Relaxed point defects in Cs2AgVS4 (Fddd)

Each is one defect in a periodic cell, named by the atoms that it adds and removes. Nearby atoms may have rearranged, and its site needn't be the most stable one. Unless it was free, the lattice is the bulk crystal's, which may come from another functional.

P in place of one S atom (Ag6Cs12PS23V6, charge +1), relaxed in r2SCAN:
48
Lattice="-8.7713 7.0734 0 -8.7713 -7.0734 0 0 7.0734 12.2385" pbc="T T T"
Cs -6.563 5.31 1.322
Cs -3.657 -1.789 1.361
Cs -9.551 -1.747 1.356
S -6.305 -4.017 1.767
S -12.682 0.473 1.783
S -6.855 0.487 1.753
S -1.004 0.458 1.804
S -9.244 3.088 1.806
S -3.397 3.061 1.792
Ag -16.811 1.776 3.039
V -8.04 1.769 3.047
Ag -5.117 1.746 3.055
V -13.887 1.759 3.051
Ag -10.964 1.773 3.068
V -2.193 1.774 3.064
S -9.231 0.453 4.305
S -6.837 3.059 4.317
S -0.987 3.09 4.305
S -6.323 7.528 4.301
S -3.377 0.491 4.36
S -12.701 3.039 4.355
Cs -6.575 -1.791 4.746
Cs -9.448 5.333 4.747
Cs -3.663 5.315 4.787
Cs -7.829 1.535 7.265
Cs -13.971 1.716 7.398
Cs -11.003 9.055 7.355
S -8.28 6.932 7.821
S -16.506 4.043 7.899
S -4.949 4 7.891
S -13.953 6.474 7.888
S -2.558 6.611 7.952
S -10.184 3.834 8.412
Ag -6.776 5.153 9.121
V -15.258 5.279 9.161
V -3.754 5.285 9.188
Ag -0.737 5.344 9.17
V -9.492 5.819 9.173
Ag -12.293 5.298 9.375
P -8.716 3.89 10.037
S -2.505 4.043 10.445
S -16.458 6.596 10.398
S -14.074 3.981 10.465
S -5.069 6.462 10.459
S -10.718 6.931 10.517
Cs -13.87 8.837 10.942
Cs -8.007 9.041 11
Cs -11.174 1.542 11.071
